Relaxed surfaces of KCu2Te2 (I4/mmm)

Miller indices refer to the conventional cell with roughly a = 4.1 Å, c = 14.2 Å. A slab's termination, or an adsorbate's site, needn't be the most stable one. Unless it was free, the lattice is the bulk crystal's, which may come from another functional.

A (001) slab (8 Cu, 4 K and 8 Te atoms), relaxed in r2SCAN:
20
Lattice="5.7779 0 0 0 5.7779 0 0 0 30.9996" pbc="T T F"
K 0 0 8.364
Te 2.889 0 10.026
Te 0 2.889 10.026
Cu 1.437 1.437 11.649
Cu 4.341 1.437 11.649
Cu 1.437 4.341 11.649
Cu 4.341 4.341 11.649
Te 0 0 13.294
Te 2.889 2.889 13.267
K 2.889 0 15.5
K 0 2.889 15.5
Te 0 0 17.733
Te 2.889 2.889 17.706
Cu 1.452 1.452 19.35
Cu 4.326 1.452 19.35
Cu 1.452 4.326 19.35
Cu 4.326 4.326 19.35
Te 2.889 0 20.974
Te 0 2.889 20.974
K 2.889 2.889 22.636

A (105) slab (24 Cu, 12 K and 24 Te atoms), relaxed in r2SCAN:
60
Lattice="8.1712 0 0 -2.0428 12.8032 0 0 0 30.3408" pbc="T T F"
K 0.002 0.487 8.049
Te 2.095 3.103 8.238
Te 6.076 3.1 8.238
Cu 6.129 5.448 9.147
Cu 2.042 5.451 9.151
Cu 0 3.987 9.558
Cu 4.086 4.022 9.637
Te -0.002 6.814 9.609
Te 4.087 6.818 9.63
K 2.04 9.62 10.341
K 6.131 9.576 10.475
Cu 2.042 2.375 10.739
Cu 6.128 2.374 10.74
Te 0.016 12.498 10.728
Te 4.069 12.497 10.727
Cu -0.001 0.631 12.034
Cu 4.087 0.638 12.061
Te 0 3.23 12.143
Te 4.085 3.226 12.168
K 2.04 6.233 12.595
K 6.131 6.219 12.606
Te 0.008 9.227 13.284
Te 4.077 9.232 13.278
Cu 0.001 11.857 13.262
Cu 4.085 11.862 13.261
Cu 2.042 10.24 14.54
Cu 6.128 10.235 14.529
Te 0.001 0.025 14.587
Te 4.085 0.022 14.602
K 2.036 3.029 15.17
K 6.135 3.021 15.171
Te 4.086 6.028 15.739
Te -0.001 6.025 15.754
Cu 0 8.618 15.812
Cu 4.086 8.613 15.8
Cu 2.044 6.991 17.079
Cu 6.128 6.996 17.078
Te 2.052 9.621 17.063
Te 6.12 9.627 17.056
K -0.003 12.634 17.735
K 4.089 12.62 17.746
Te 0 2.82 18.198
Te 4.086 2.824 18.173
Cu 0.001 5.419 18.307
Cu 4.085 5.412 18.28
Cu 2.043 3.676 19.601
Cu 6.129 3.675 19.602
Te 2.059 6.357 19.614
Te 6.112 6.356 19.613
K -0.003 9.278 19.865
K 4.088 9.234 20
Cu 4.085 2.028 20.704
Te 2.041 12.035 20.711
Te 6.13 12.039 20.732
Cu 0 2.063 20.783
Cu 2.042 0.602 21.193
Cu 6.129 0.599 21.19
Te 6.076 2.947 22.103
Te 2.096 2.95 22.103
K -0.002 5.563 22.291
